Relaxed structures from a DFT study of these cases:
- an O vacancy with added N near the interface of orthorhombic Hf0.5Zr0.5O2(100) on amorphous SiO2
- an O vacancy near the interface of orthorhombic Hf0.5Zr0.5O2(100) on amorphous SiO2

They can include metastable forms and reference structures, such as a clean host or a free molecule. Learned potentials proposed many of the starting structures, and made any amorphous part.

A periodic cell (Hf25NO173Si37Zr25, charge +3), relaxed in r2SCAN:
261
Lattice="11.3069 0 0 0.0483 11.343 0 0 0 25.8547" pbc="T T T"
O 11.18 10.268 0.015
O 6.723 1.05 0.153
O 2.857 5.989 0.172
O 4.934 7.63 0.214
O 9.292 1.871 0.303
O 0.311 6.752 0.326
O 7.247 8.818 0.253
O 4.844 4.074 0.425
O 2.436 10.895 0.36
Zr 2.43 1.823 0.917
Zr 9.1 4.104 0.931
Hf 1.072 4.934 0.881
Hf 3.536 9.252 0.997
Zr 11.278 8.597 1.16
Zr 4.635 5.819 1.272
Zr 6.818 10.675 1.254
Hf 10.467 0.591 1.418
Hf 5.915 2.75 1.36
Hf 8.221 7.383 1.39
O 8.79 10.713 1.746
O 4.248 1.565 1.785
O 10.908 3.68 1.829
O 6.583 6.171 1.861
O 1.844 8.435 1.88
O 7.691 3.31 2.441
O 2.032 3.405 2.433
O 5.324 10.091 2.426
O 0.93 1.08 2.468
O 8.891 5.595 2.588
O 4.155 7.923 2.65
O 9.906 7.917 2.551
O 6.496 1.014 2.746
O 3.243 5.586 2.691
O 11.039 10.219 2.688
O 5.291 3.982 3.036
O 0.709 6.114 2.958
O 7.474 8.646 2.985
O 9.789 1.596 3.123
O 3.003 10.723 3.082
Zr 4.596 0.502 3.607
Zr 0.266 2.838 3.589
Zr 7.047 5.1 3.634
Zr 2.409 7.32 3.587
Zr 9.255 9.689 3.694
Hf 7.954 1.802 4.006
Hf 3.421 4.062 4.007
Hf 10.303 6.29 3.99
Hf 5.629 8.587 3.951
Hf 1.246 10.873 3.982
O 3.476 1.964 4.492
O 10.329 4.221 4.53
O 5.807 6.524 4.486
O 1.234 8.779 4.523
O 8.075 11.085 4.545
O 0.504 1.276 5.069
O 7.299 3.54 5.078
O 2.743 5.806 5.142
O 9.562 8.08 5.051
O 5.049 10.334 5.072
O 1.664 3.549 5.242
O 8.454 5.817 5.22
O 6.158 1.29 5.335
O 3.924 8.083 5.282
O 10.69 10.377 5.289
O 4.669 4.239 5.738
O 0.156 6.501 5.748
O 6.943 8.807 5.701
O 9.163 1.994 5.796
O 2.437 11.059 5.782
Zr 0.058 8.616 6.249
Zr 2.295 1.79 6.277
Zr 9.119 4.07 6.267
Zr 4.562 6.335 6.26
Zr 6.842 10.885 6.265
Hf 10.381 0.619 6.613
Hf 5.864 2.874 6.638
Hf 1.363 5.124 6.639
Hf 8.113 7.407 6.554
Hf 3.64 9.665 6.619
O 6.42 6.216 7.124
O 4.131 1.717 7.229
O 10.948 3.954 7.214
O 1.9 8.562 7.181
O 8.671 10.836 7.197
O 9.859 7.95 7.645
O 0.827 1.117 7.677
O 7.622 3.43 7.733
O 3.135 5.651 7.724
O 5.395 10.244 7.742
O 8.789 5.67 7.843
O 2.001 3.38 7.948
O 4.26 7.979 7.898
O 11.032 10.197 7.86
O 6.535 1.154 7.972
O 7.483 8.547 8.347
O 5.24 3.944 8.445
O 0.744 6.26 8.375
O 9.777 1.74 8.501
O 3.058 10.782 8.464
Zr 9.175 9.723 8.844
Zr 4.729 0.661 8.939
Zr 6.934 5.217 8.883
Zr 2.463 7.439 8.878
Zr 0.198 2.879 8.951
Hf 10.2 6.392 9.155
Hf 1.202 10.791 9.168
Hf 7.92 1.948 9.307
Hf 3.416 4.064 9.326
Hf 5.674 8.72 9.28
O 5.706 6.656 9.71
O 1.181 8.759 9.758
O 10.353 4.358 9.89
O 3.495 1.946 10.006
O 8.231 11.278 9.988
O 0.572 1.163 10.244
O 9.594 8.115 10.214
O 2.71 5.83 10.28
O 7.328 3.697 10.419
O 8.403 5.944 10.384
O 10.636 10.366 10.389
O 5.058 10.495 10.462
O 6.15 1.49 10.573
O 3.852 8.245 10.61
O 1.615 3.519 10.651
O 7.001 9.009 10.931
O 4.653 4.329 11.057
O 0.043 6.611 11.121
O 9.102 2.157 11.269
O 2.216 10.781 11.251
Zr 4.463 6.424 11.437
Zr 9.051 4.287 11.538
Zr 11.253 8.696 11.453
Hf 10.219 0.545 11.636
Zr 2.253 1.545 11.566
Zr 6.817 11.07 11.573
Hf 8.129 7.522 11.741
Hf 1.226 5.231 11.849
Hf 5.957 3.096 12.068
O 6.371 6.36 12.188
Hf 3.799 9.736 12.217
O 10.9 3.982 12.539
N 1.877 8.593 12.506
O 0.372 1.497 12.717
O 8.589 10.921 12.708
O 2.929 5.996 12.818
O 9.645 8.398 12.785
O 3.704 0.81 12.855
O 8.81 5.862 12.977
O 10.918 10.408 13.033
O 6.283 1.326 13.088
O 7.477 3.871 13.219
O 4.663 7.823 13.15
O 5.516 10.414 13.18
O 1.962 3.284 13.283
Si 0.336 2.915 13.486
O 4.563 3.35 13.536
O 7.305 8.301 13.521
Si 6.122 7.263 13.602
O 1.206 8.563 13.558
Si 9.466 9.823 13.578
Si 5.035 0.543 13.811
O 0.809 5.834 13.859
Si 7.853 5.203 14.157
O 3.207 9.929 14.24
Si 3.235 3.456 14.404
Si 2.3 6.073 14.376
O 6.513 6.054 14.641
O 11.066 2.772 14.926
Si 2.308 8.955 15.068
O 9.11 9.726 15.119
O 2.998 4.858 15.156
O 2.669 7.402 15.22
O 4.945 0.763 15.409
O 2.914 2.27 15.448
O 8.755 5 15.462
O 0.317 0.354 15.945
Si 11.033 1.822 16.242
O 9.561 7.4 16.291
O 1.491 9.438 16.328
Si 4.177 1.851 16.388
O 5.02 3.244 16.525
O 9.477 1.634 16.609
Si 9.148 8.95 16.567
Si 9.444 5.826 16.696
Si 0.459 10.493 17.036
O 10.832 5.068 17.057
O 7.472 3.169 17.264
O 10.374 9.712 17.316
O 0.529 2.648 17.366
O 7.737 9.079 17.38
Si 6.021 3.676 17.738
O 3.742 1.374 17.865
Si 8.65 2.261 17.857
Si 11.076 3.864 18.142
O 6.088 5.249 18.131
O 8.622 5.71 18.056
O 0.988 11.14 18.412
O 7.999 1.058 18.696
O 9.69 3.196 18.686
Si 7.069 8.932 18.897
O 5.563 2.811 19.017
Si 7.343 5.869 19.005
O 5.455 9.073 19.177
Si 4.296 1.863 19.344
O 0.681 4.349 19.344
O 7.323 7.423 19.378
O 1.3 6.913 19.698
O 10.071 0.011 19.85
O 7.831 10.015 19.818
Si 8.479 0.121 19.923
Si 0.342 10.915 19.902
O 4.79 0.561 20.13
O 0.465 9.338 20.124
O 3.302 2.657 20.363
O 7.487 5.042 20.375
Si 1.185 5.448 20.382
O 3.054 8.796 20.392
Si 1.538 8.247 20.593
Si 4.667 8.805 20.601
O 2.651 5.099 20.927
O 1.019 0.403 21.07
O 5.101 4.337 21.193
O 8.095 0.85 21.29
O 5.128 7.434 21.339
Si 3.586 3.897 21.412
Si 4.73 0.167 21.707
Si 6.611 4.598 21.661
O 0.188 5.523 21.66
O 5.081 9.935 21.689
O 1.12 7.924 22.131
O 7.267 3.242 22.223
O 3.289 0.437 22.334
Si 7.296 1.647 22.412
Si 1.708 0.632 22.506
O 5.805 1.038 22.54
O 6.515 5.765 22.789
Si 0.457 6.609 22.834
Si 5.455 6.992 22.866
O 3.388 3.647 23.01
O 1.395 2.106 23.109
O 1.247 10.913 23.642
O 4.095 6.625 23.66
O 10.399 6.771 23.679
O 6.157 8.193 23.73
O 8.123 1.401 23.79
O 1.597 6.156 23.879
Si 2.504 2.823 24.087
Si 2.822 6.897 24.648
O 3.299 1.71 24.945
O 2.645 8.433 25.148
Si 5.876 8.652 25.23
Si 1.137 11.092 25.227
Si 7.923 1.89 25.282
Si 10.171 6.431 25.256
O 1.862 3.562 25.448
O 10.661 4.77 25.498
O 5.199 10.077 25.629
O 7.42 3.39 25.655
O 0.591 1.213 25.78
O 8.626 5.887 25.819
O 9.666 7.979 25.851

A periodic cell (Hf25NO173Si37Zr25, charge +1), relaxed in r2SCAN:
261
Lattice="11.3069 0 0 0.0483 11.343 0 0 0 25.8547" pbc="T T T"
O 9.676 7.978 0.002
O 11.189 10.258 0.008
O 6.733 1.046 0.153
O 2.865 5.98 0.187
O 4.939 7.627 0.231
O 9.301 1.872 0.296
O 0.321 6.753 0.332
O 7.255 8.817 0.251
O 4.861 4.084 0.415
O 2.438 10.893 0.353
Zr 2.426 1.822 0.929
Zr 9.103 4.106 0.947
Hf 1.078 4.934 0.908
Hf 3.547 9.272 1.038
Zr 11.289 8.598 1.175
Zr 4.645 5.814 1.299
Zr 6.83 10.673 1.266
Hf 10.471 0.595 1.426
Hf 5.915 2.755 1.364
Hf 8.228 7.387 1.402
O 8.8 10.719 1.738
O 4.252 1.567 1.769
O 10.91 3.674 1.827
O 6.595 6.177 1.863
O 1.853 8.431 1.88
O 7.694 3.308 2.438
O 2.032 3.409 2.421
O 5.32 10.081 2.41
O 0.939 1.082 2.458
O 8.898 5.599 2.59
O 9.914 7.917 2.558
O 6.492 1.011 2.748
O 3.239 5.584 2.699
O 4.156 7.919 2.66
O 11.043 10.223 2.687
O 5.294 4 3.016
O 0.712 6.109 2.954
O 7.482 8.665 2.971
O 3.005 10.717 3.045
O 9.793 1.598 3.116
Zr 4.597 0.499 3.616
Zr 0.268 2.843 3.608
Zr 2.417 7.321 3.614
Zr 7.059 5.105 3.653
Zr 9.269 9.689 3.716
Hf 7.957 1.801 4.021
Hf 3.429 4.067 4.025
Hf 10.312 6.291 4.01
Hf 5.642 8.586 3.962
Hf 1.255 10.877 3.988
O 3.485 1.973 4.464
O 10.331 4.225 4.52
O 5.818 6.526 4.475
O 1.239 8.787 4.514
O 8.092 11.088 4.538
O 5.059 10.334 5.049
O 0.509 1.28 5.054
O 7.302 3.545 5.072
O 2.749 5.81 5.148
O 9.57 8.086 5.058
O 1.675 3.554 5.237
O 8.468 5.822 5.225
O 6.184 1.286 5.341
O 3.935 8.08 5.274
O 10.708 10.382 5.297
O 4.684 4.244 5.725
O 0.172 6.513 5.742
O 6.958 8.807 5.686
O 2.458 11.072 5.742
O 9.171 2 5.782
Zr 2.296 1.797 6.291
Zr 9.118 4.077 6.296
Zr 4.57 6.343 6.285
Zr 0.066 8.627 6.277
Zr 6.861 10.881 6.292
Hf 10.373 0.626 6.64
Hf 8.127 7.419 6.586
Hf 3.643 9.675 6.62
Hf 5.868 2.873 6.656
Hf 1.371 5.132 6.663
O 6.431 6.229 7.117
O 4.142 1.717 7.186
O 10.957 3.964 7.184
O 1.909 8.56 7.165
O 8.682 10.834 7.204
O 0.832 1.131 7.659
O 7.629 3.43 7.729
O 3.148 5.656 7.725
O 9.886 7.955 7.653
O 5.398 10.24 7.695
O 8.79 5.685 7.848
O 2.006 3.396 7.939
O 4.269 7.98 7.876
O 11.035 10.214 7.885
O 6.535 1.156 7.99
O 7.507 8.566 8.333
O 5.244 3.95 8.426
O 0.755 6.259 8.383
O 3.052 10.796 8.406
O 9.767 1.753 8.473
Zr 4.722 0.659 8.946
Zr 6.942 5.217 8.907
Zr 2.479 7.456 8.902
Zr 9.22 9.729 8.913
Zr 0.198 2.897 8.961
Hf 10.211 6.417 9.193
Hf 1.216 10.812 9.213
Hf 7.928 1.946 9.345
Hf 3.426 4.077 9.346
Hf 5.69 8.709 9.27
O 5.712 6.637 9.701
O 10.306 4.336 9.838
O 1.224 8.775 9.762
O 3.496 1.987 9.942
O 8.271 11.29 10.018
O 0.531 1.212 10.215
O 9.6 8.137 10.222
O 2.728 5.855 10.298
O 5.091 10.472 10.346
O 7.325 3.701 10.424
O 8.405 5.954 10.39
O 10.709 10.352 10.458
O 6.143 1.479 10.595
O 1.617 3.572 10.64
O 3.874 8.223 10.554
O 7.008 8.995 10.914
O 4.673 4.303 11.053
O 11.252 6.551 11.117
O 2.294 10.923 11.129
O 9.1 2.181 11.271
Zr 2.245 1.613 11.542
Zr 9.075 4.298 11.533
Zr 4.459 6.425 11.475
Zr 0.093 8.649 11.609
Zr 6.743 11.031 11.587
Hf 10.195 0.531 11.655
Hf 8.173 7.546 11.748
Hf 1.28 5.317 11.896
Hf 5.95 3.09 12.116
O 6.398 6.368 12.18
Hf 3.558 9.628 12.184
N 1.935 8.228 12.38
O 10.922 4.022 12.521
O 0.376 1.546 12.675
O 8.509 10.916 12.701
O 9.651 8.454 12.809
O 3.64 1.028 12.895
O 3.117 5.731 12.895
O 8.83 5.881 12.988
O 6.239 1.293 13.113
O 5.322 10.428 13.09
O 10.841 10.556 13.14
O 7.499 3.876 13.229
O 4.666 7.793 13.154
O 1.981 3.298 13.293
Si 0.357 2.95 13.464
O 7.292 8.34 13.507
O 4.626 3.412 13.618
Si 6.133 7.273 13.585
O 0.996 8.429 13.567
Si 9.424 9.869 13.593
Si 4.933 0.545 13.78
O 0.909 5.78 13.857
Si 7.867 5.217 14.15
O 2.972 9.953 14.101
Si 3.248 3.494 14.421
Si 2.4 6.067 14.378
O 6.544 6.081 14.643
Si 2.037 8.88 14.815
O 11.07 2.79 14.903
O 9.027 9.749 15.132
O 2.712 7.437 15.156
O 2.994 4.849 15.259
O 4.886 0.712 15.399
O 2.908 2.291 15.457
O 8.762 5.005 15.468
O 0.312 0.372 15.943
Si 11.042 1.842 16.214
O 1.322 9.363 16.175
O 9.532 7.419 16.311
Si 4.158 1.825 16.373
O 5.041 3.193 16.538
O 9.484 1.665 16.596
Si 9.103 8.971 16.561
Si 9.433 5.842 16.696
Si 0.427 10.452 16.967
O 10.822 5.094 17.082
O 7.484 3.179 17.293
O 10.303 9.758 17.325
O 0.528 2.665 17.354
O 7.691 9.076 17.388
Si 6.019 3.652 17.747
O 3.735 1.361 17.868
Si 8.668 2.265 17.856
Si 11.079 3.873 18.137
O 6.068 5.227 18.149
O 8.603 5.713 18.056
O 0.998 11.055 18.366
O 8.024 1.05 18.689
O 9.702 3.196 18.699
Si 7.057 8.93 18.906
O 5.569 2.788 19.034
Si 7.326 5.863 19.002
O 5.448 9.081 19.206
Si 4.293 1.845 19.338
O 0.683 4.343 19.351
O 7.298 7.417 19.388
O 1.306 6.904 19.712
O 7.841 10.008 19.822
O 10.093 0.011 19.853
Si 8.5 0.112 19.916
Si 0.361 10.89 19.863
O 4.782 0.542 20.132
O 0.451 9.318 20.14
O 3.306 2.643 20.365
O 7.485 5.042 20.379
Si 1.191 5.437 20.39
O 3.049 8.796 20.417
Si 1.534 8.239 20.606
Si 4.662 8.802 20.624
O 2.661 5.087 20.925
O 1.055 0.377 21.033
O 5.104 4.321 21.205
O 8.109 0.845 21.284
Si 3.587 3.88 21.416
O 5.122 7.43 21.358
Si 4.731 0.165 21.712
Si 6.614 4.592 21.664
O 0.204 5.51 21.675
O 5.078 9.931 21.714
O 1.118 7.915 22.143
O 7.28 3.237 22.218
O 3.294 0.441 22.342
Si 7.31 1.641 22.409
Si 1.707 0.625 22.489
O 5.816 1.036 22.53
O 6.518 5.758 22.792
Si 0.468 6.598 22.851
Si 5.455 6.983 22.884
O 3.38 3.634 23.01
O 1.387 2.102 23.087
O 1.242 10.914 23.631
O 4.101 6.608 23.677
O 10.406 6.763 23.688
O 6.158 8.183 23.743
O 8.128 1.398 23.789
O 1.612 6.155 23.89
Si 2.488 2.813 24.09
Si 2.833 6.897 24.674
O 3.283 1.698 24.937
O 2.66 8.434 25.156
Si 5.875 8.649 25.246
Si 1.14 11.089 25.223
Si 7.929 1.89 25.285
Si 10.179 6.429 25.271
O 1.855 3.56 25.446
O 10.668 4.772 25.508
O 7.428 3.39 25.649
O 5.203 10.077 25.629
O 0.59 1.209 25.769
O 8.632 5.888 25.822

A periodic cell (Hf25NO173Si37Zr25, charge -1), relaxed in r2SCAN:
261
Lattice="11.3069 0 0 0.0483 11.343 0 0 0 25.8547" pbc="T T T"
O 9.688 7.988 0.001
O 11.183 10.266 0.03
O 6.731 1.064 0.151
O 2.877 6.003 0.157
O 4.946 7.644 0.223
O 7.267 8.839 0.243
O 9.307 1.88 0.273
O 0.349 6.781 0.305
O 4.879 4.119 0.392
O 2.442 10.916 0.366
Zr 9.111 4.122 0.946
Zr 2.415 1.843 0.959
Hf 1.094 4.976 0.955
Hf 3.558 9.305 1.066
Zr 11.297 8.604 1.193
Zr 4.646 5.837 1.303
Zr 6.837 10.691 1.273
Hf 10.462 0.614 1.439
Hf 5.908 2.779 1.356
Hf 8.232 7.398 1.398
O 8.8 10.744 1.728
O 4.25 1.594 1.764
O 10.917 3.681 1.817
O 6.6 6.194 1.846
O 1.867 8.439 1.867
O 7.688 3.32 2.42
O 2.026 3.415 2.432
O 5.313 10.083 2.39
O 0.94 1.091 2.457
O 8.901 5.611 2.572
O 4.162 7.912 2.649
O 9.913 7.927 2.555
O 6.479 1.024 2.736
O 3.201 5.585 2.663
O 11.039 10.238 2.68
O 0.699 6.122 2.921
O 7.484 8.684 2.945
O 5.287 4.035 2.991
O 3.009 10.722 3.013
O 9.786 1.622 3.102
Zr 4.596 0.512 3.622
Zr 0.262 2.86 3.624
Zr 2.429 7.333 3.629
Zr 7.065 5.12 3.655
Zr 9.275 9.7 3.729
Hf 7.947 1.817 4.023
Hf 3.431 4.085 4.03
Hf 10.31 6.303 4.02
Hf 5.653 8.594 3.959
Hf 1.257 10.889 3.985
O 3.491 1.993 4.439
O 10.329 4.241 4.503
O 5.823 6.533 4.453
O 1.24 8.797 4.481
O 8.089 11.104 4.506
O 0.508 1.292 5.03
O 9.574 8.096 5.049
O 5.066 10.342 5.015
O 7.293 3.562 5.056
O 2.755 5.822 5.129
O 1.681 3.566 5.23
O 8.475 5.832 5.21
O 3.944 8.089 5.246
O 6.185 1.301 5.329
O 10.72 10.392 5.266
O 4.684 4.254 5.714
O 0.19 6.522 5.713
O 6.966 8.813 5.652
O 2.475 11.088 5.707
O 9.167 2.018 5.75
Zr 2.305 1.814 6.299
Zr 9.108 4.086 6.312
Zr 4.572 6.358 6.297
Zr 0.081 8.64 6.281
Zr 6.858 10.896 6.295
Hf 10.37 0.644 6.626
Hf 8.122 7.432 6.595
Hf 3.651 9.687 6.613
Hf 5.86 2.882 6.676
Hf 1.371 5.145 6.681
O 6.428 6.229 7.098
O 1.94 8.543 7.105
O 4.141 1.728 7.165
O 10.958 3.977 7.153
O 8.688 10.836 7.153
O 0.836 1.14 7.608
O 9.902 7.957 7.627
O 5.403 10.243 7.633
O 7.628 3.434 7.721
O 3.153 5.671 7.713
O 8.768 5.696 7.831
O 4.292 7.986 7.844
O 11.046 10.233 7.821
O 2.006 3.403 7.942
O 6.536 1.167 7.979
O 7.521 8.569 8.301
O 9.773 1.75 8.421
O 5.23 3.933 8.433
O 0.756 6.259 8.364
O 3.062 10.809 8.38
Zr 6.929 5.218 8.936
Zr 2.525 7.456 8.906
Zr 9.231 9.755 8.901
Zr 4.752 0.659 8.97
Zr 0.193 2.903 8.977
Hf 10.192 6.428 9.17
Hf 1.216 10.833 9.174
Hf 5.714 8.708 9.284
Hf 7.944 1.933 9.372
Hf 3.413 4.055 9.4
O 1.18 8.773 9.593
O 5.686 6.599 9.684
O 10.255 4.337 9.771
O 3.514 1.974 9.995
O 8.269 11.281 9.952
O 0.637 1.234 10.127
O 9.577 8.168 10.206
O 5.216 10.485 10.204
O 2.744 5.857 10.289
O 7.308 3.707 10.43
O 8.391 5.986 10.397
O 10.712 10.399 10.369
O 3.949 8.239 10.502
O 6.184 1.474 10.645
O 1.6 3.61 10.646
O 7.021 8.944 10.938
O 11.167 6.495 11.033
O 4.663 4.306 11.08
O 9.182 2.21 11.159
O 2.23 10.818 11.161
Zr 2.18 1.565 11.544
Zr 9.074 4.298 11.493
Zr 4.425 6.443 11.494
Zr 0.182 8.607 11.456
Hf 10.023 0.409 11.698
Zr 6.729 10.957 11.69
Hf 8.251 7.573 11.83
Hf 1.265 5.442 11.933
Hf 5.913 3.053 12.14
O 6.38 6.403 12.163
N 1.868 7.947 12.208
Hf 3.25 9.392 12.349
O 10.897 4.054 12.518
O 0.274 1.522 12.63
O 8.476 11.099 12.582
O 9.892 8.199 12.891
O 3.472 1.037 12.99
O 3.117 5.709 12.966
O 8.785 5.828 13
O 11.011 10.344 12.983
O 5.135 10.385 13.056
O 6.092 1.256 13.154
O 4.628 7.764 13.23
O 1.925 3.286 13.294
O 7.467 3.818 13.252
Si 0.307 2.929 13.411
O 7.307 8.317 13.532
O 4.579 3.413 13.637
Si 6.127 7.265 13.58
Si 4.786 0.485 13.774
O 0.856 5.819 13.889
Si 10.35 9.283 14.024
Si 7.826 5.169 14.152
O 2.655 9.838 14.213
Si 3.188 3.507 14.413
Si 2.346 6.096 14.417
O 6.513 6.05 14.632
O 11.057 2.726 14.871
O 0.284 8.685 14.867
O 9.206 9.614 15.129
Si 1.854 8.897 15.23
O 2.925 4.848 15.285
O 2.555 7.428 15.291
O 4.758 0.623 15.412
O 2.869 2.323 15.49
O 8.711 4.985 15.494
O 0.373 0.297 15.968
Si 11.092 1.783 16.177
Si 4.108 1.786 16.368
O 5.081 3.094 16.55
O 9.508 7.361 16.474
O 9.539 1.589 16.586
Si 9.203 8.955 16.619
Si 9.417 5.77 16.731
O 1.756 9.54 16.742
O 10.818 5.023 17.067
Si 0.526 10.508 17.15
O 0.574 2.639 17.304
O 7.518 3.048 17.35
O 7.769 9.154 17.412
O 10.421 9.71 17.405
Si 6.049 3.538 17.762
O 3.68 1.361 17.887
Si 8.736 2.151 17.862
Si 11.11 3.809 18.115
O 8.635 5.549 18.116
O 6.092 5.118 18.154
O 0.758 0.024 18.502
O 8.146 0.897 18.679
O 9.769 3.08 18.711
Si 7.075 8.904 18.881
Si 7.332 5.788 18.998
O 5.575 2.706 19.066
O 5.466 9.064 19.19
O 0.692 4.322 19.336
O 7.294 7.363 19.268
Si 4.254 1.819 19.351
O 1.308 6.895 19.688
O 7.809 9.923 19.903
Si 8.46 0.028 19.997
O 0.597 9.373 20.036
Si 0.321 10.946 19.984
O 4.701 0.506 20.156
O 10.074 11.202 20.197
O 3.3 2.644 20.393
O 7.476 5.059 20.427
Si 1.181 5.43 20.371
O 3.107 8.723 20.441
Si 1.569 8.232 20.571
Si 4.714 8.788 20.623
O 2.645 5.088 20.929
O 1.026 0.434 21.128
O 5.089 4.349 21.201
O 7.936 0.857 21.256
Si 3.579 3.891 21.43
O 5.222 7.43 21.352
Si 4.693 0.147 21.74
Si 6.59 4.604 21.697
O 0.193 5.523 21.655
O 5.099 9.925 21.72
O 1.061 7.949 22.088
O 7.231 3.243 22.258
O 3.268 0.385 22.398
Si 7.231 1.649 22.436
Si 1.698 0.645 22.567
O 5.733 1.062 22.572
O 6.509 5.749 22.842
Si 0.459 6.623 22.826
Si 5.478 7.004 22.899
O 3.389 3.659 23.028
O 1.405 2.131 23.141
O 4.097 6.663 23.648
O 10.405 6.771 23.677
O 1.21 10.921 23.671
O 8.096 1.386 23.782
O 1.626 6.209 23.846
O 6.185 8.202 23.75
Si 2.513 2.847 24.134
Si 2.835 6.941 24.665
O 3.308 1.725 24.962
O 2.671 8.473 25.146
Si 7.928 1.901 25.283
Si 10.195 6.444 25.27
Si 5.882 8.671 25.252
Si 1.132 11.1 25.262
O 1.873 3.587 25.48
O 10.689 4.798 25.519
O 7.437 3.405 25.629
O 5.209 10.1 25.619
O 0.589 1.227 25.78
O 8.643 5.899 25.806
